Relaxed crystal structures

GaI3 (I-42m), relaxed in r2SCAN+D4:
{"group": "I-42m", "cell": {"a": 14.534, "c": 6.717}, "sites": [["Ga", "8f", 0.2148, 0, 0], ["I", "8i", 0.1047, 0.1047, 0.2261], ["I", "16j", 0.0923, 0.2995, 0.7472]]}

GaTe3Br3 (C2/m), no spin, relaxed in r2SCAN+D4:
{"group": "C2/m", "cell": {"a": 9.334, "b": 8.522, "c": 14.017, "beta": 109.57}, "sites": [["Te", "4i", 0.156, 0, 0.1811], ["Te", "8j", 0.9667, 0.2471, 0.0875], ["Ga", "4i", 0.0596, 0, 0.3474], ["Br", "4i", 0.2674, 0, 0.4898], ["Br", "8j", 0.9161, 0.2291, 0.325]]}

GaGeBr5 (P-1), relaxed in r2SCAN+D4:
{"group": "P-1", "cell": {"a": 6.735, "b": 7.371, "c": 11.272, "alpha": 110.6, "beta": 65.49, "gamma": 114.5}, "sites": [["Ge", "2i", 0.2776, -0.0421, 0.8782], ["Ga", "2i", 0.2866, 0.4182, 0.2791], ["Br", "2i", 0.0109, 0.1472, 0.9017], ["Br", "2i", 0.5285, 0.3175, 0.06], ["Br", "2i", 0.9273, 0.394, 0.266], ["Br", "2i", 0.4396, 0.764, 0.36], ["Br", "2i", 0.2305, 0.2038, 0.4032]]}

GaGe2Br7 (P-1), relaxed in r2SCAN+D4:
{"group": "P-1", "cell": {"a": 8.028, "b": 7.083, "c": 12.122, "alpha": 93.73, "beta": 92.05, "gamma": 107.46}, "sites": [["Ge", "2i", 0.865, 0.9435, 0.8687], ["Ge", "2i", 0.7033, 0.2828, 0.7026], ["Ga", "2i", 0.2935, 0.6759, 0.6833], ["Br", "2i", 0.8316, 0.8217, 0.0773], ["Br", "2i", 0.8707, 0.0604, 0.6434], ["Br", "2i", 0.6965, 0.2009, 0.909], ["Br", "2i", 0.4958, 0.6119, 0.8067], ["Br", "2i", 0.3671, 0.0144, 0.6464], ["Br", "2i", 0.25, 0.4769, 0.5198], ["Br", "2i", 0.0309, 0.61, 0.7788]]}

GaGeI3Br2 (P-1), no spin, relaxed in r2SCAN+D4:
{"group": "P-1", "cell": {"a": 6.902, "b": 7.831, "c": 11.32, "alpha": 106.82, "beta": 70.21, "gamma": 112}, "sites": [["Ge", "2i", 0.2731, 0.9767, 0.8875], ["Ga", "2i", 0.273, 0.4065, 0.275], ["I", "2i", 0.0063, 0.1651, 0.8908], ["Br", "2i", 0.4916, 0.3078, 0.0715], ["Br", "2i", 0.9043, 0.3376, 0.2629], ["I", "2i", 0.3854, 0.7624, 0.3326], ["I", "2i", 0.2603, 0.2406, 0.4362]]}

GeI2 (P-3m1), no spin, relaxed in r2SCAN+D4:
{"group": "P-3m1", "cell": {"a": 4.241, "c": 6.979}, "sites": [["Ge", "1a", 0, 0, 0], ["I", "2d", "1/3", "2/3", 0.2499]]}

GaGeI3Br2 (P-1), relaxed in r2SCAN+D4:
{"group": "P-1", "cell": {"a": 6.901, "b": 7.833, "c": 11.319, "alpha": 106.85, "beta": 70.2, "gamma": 111.99}, "sites": [["Ge", "2i", 0.2731, 0.9763, 0.8874], ["Ga", "2i", 0.2732, 0.4067, 0.275], ["I", "2i", 0.0062, 0.1648, 0.8907], ["Br", "2i", 0.4918, 0.3079, 0.0713], ["Br", "2i", 0.9045, 0.338, 0.2628], ["I", "2i", 0.3856, 0.7626, 0.3328], ["I", "2i", 0.2603, 0.2406, 0.4361]]}
